Relaxed surfaces of Ta8Zn (I4/mmm)

Miller indices refer to the conventional cell with roughly a = 9.7 Å, c = 3.4 Å. A slab's termination, or an adsorbate's site, needn't be the most stable one. Unless it was free, the lattice is the bulk crystal's, which may come from another functional.

A (301) slab (32 Ta and 4 Zn atoms), relaxed in r2SCAN:
36
Lattice="8.5299 0 0 3.0875 7.9515 0 0 0 21.9547" pbc="T T F"
Zn 2.112 1.445 7.428
Ta 9.668 6.617 7.413
Ta 4.969 1.386 7.516
Ta 8.734 3.952 7.546
Ta 3.091 4.131 7.516
Ta 6.846 6.711 7.546
Ta 5.875 4.021 7.554
Ta 7.778 1.269 7.66
Ta 3.998 6.791 7.66
Ta 3.883 2.658 9.749
Ta 10.574 5.347 9.738
Ta 8.812 7.922 9.738
Ta 2.801 0.014 9.773
Ta 1.027 2.606 9.773
Ta 7.737 5.295 9.815
Ta 6.733 2.625 9.857
Ta 4.884 5.326 9.857
Zn 0.015 0.01 9.993
Zn 9.544 6.532 11.962
Ta 1.822 1.247 12.14
Ta 4.675 1.216 12.098
Ta 2.826 3.918 12.098
Ta 7.515 1.195 12.217
Ta 5.676 3.885 12.206
Ta 8.532 3.937 12.181
Ta 6.758 6.529 12.181
Ta 3.834 6.573 12.217
Ta 10.311 5.274 14.295
Ta 8.648 7.703 14.295
Ta 6.468 2.412 14.439
Ta 3.684 2.521 14.401
Ta 9.355 2.59 14.409
Ta 4.59 5.157 14.439
Ta 5.801 7.783 14.409
Zn 7.447 5.097 14.527
Ta 11.509 7.877 14.542

A (301) slab with O added as an adsorbate (1 O, 32 Ta and 4 Zn atoms), relaxed in r2SCAN with the first 18 atoms held:
37
Lattice="8.5299 0 0 3.0875 7.9515 0 0 0 21.9547" pbc="T T F"
Zn 2.112 1.445 6.178
Ta 9.668 6.617 6.163
Ta 4.969 1.386 6.266
Ta 5.875 4.021 6.304
Ta 8.734 3.952 6.296
Ta 3.091 4.131 6.266
Ta 6.846 6.711 6.296
Ta 7.778 1.269 6.41
Ta 3.998 6.791 6.41
Ta 2.801 0.014 8.523
Ta 1.027 2.606 8.523
Ta 3.883 2.658 8.499
Ta 10.574 5.347 8.488
Ta 8.812 7.922 8.488
Ta 6.733 2.625 8.607
Ta 4.884 5.326 8.607
Ta 7.737 5.295 8.565
Zn 0.015 0.01 8.743
Ta 4.674 1.242 10.838
Ta 2.849 3.908 10.838
Zn 9.502 6.503 10.788
Ta 1.844 1.262 10.922
Ta 5.709 3.908 10.911
Ta 8.558 3.882 10.892
Ta 6.717 6.573 10.892
Ta 7.532 1.163 11.01
Ta 3.811 6.6 11.01
Ta 6.516 2.552 13.145
Ta 4.737 5.15 13.145
Zn 7.549 5.167 13.149
Ta 10.485 5.23 13.146
Ta 8.67 7.881 13.146
Ta 3.714 2.542 13.166
Ta 9.415 2.674 13.183
Ta 5.9 7.808 13.183
Ta 0.073 0.05 13.361
O 10.118 6.925 14.166

A (301) slab with O added as an adsorbate (1 O, 32 Ta and 4 Zn atoms), relaxed in r2SCAN with the first 18 atoms held:
37
Lattice="8.5299 0 0 3.0875 7.9515 0 0 0 21.9547" pbc="T T F"
Zn 2.112 1.445 6.178
Ta 9.668 6.617 6.163
Ta 4.969 1.386 6.266
Ta 5.875 4.021 6.304
Ta 8.734 3.952 6.296
Ta 3.091 4.131 6.266
Ta 6.846 6.711 6.296
Ta 7.778 1.269 6.41
Ta 3.998 6.791 6.41
Ta 2.801 0.014 8.523
Ta 1.027 2.606 8.523
Ta 3.883 2.658 8.499
Ta 10.574 5.347 8.488
Ta 8.812 7.922 8.488
Ta 6.733 2.625 8.607
Ta 4.884 5.326 8.607
Ta 7.737 5.295 8.565
Zn 0.015 0.01 8.743
Zn 9.595 6.567 10.691
Ta 4.692 1.233 10.845
Ta 2.848 3.927 10.845
Ta 1.821 1.246 10.876
Ta 8.55 3.979 10.929
Ta 6.804 6.53 10.929
Ta 7.508 1.226 10.963
Ta 5.685 3.891 11.008
Ta 3.86 6.556 10.963
Ta 10.252 5.23 12.988
Ta 8.586 7.664 12.988
Ta 6.516 2.378 13.249
Ta 9.407 2.532 13.231
Ta 3.798 2.6 13.189
Ta 4.575 5.213 13.249
Ta 5.766 7.852 13.231
Zn 7.401 5.065 13.268
Ta 11.366 7.779 13.265
O 2.327 1.593 14.275
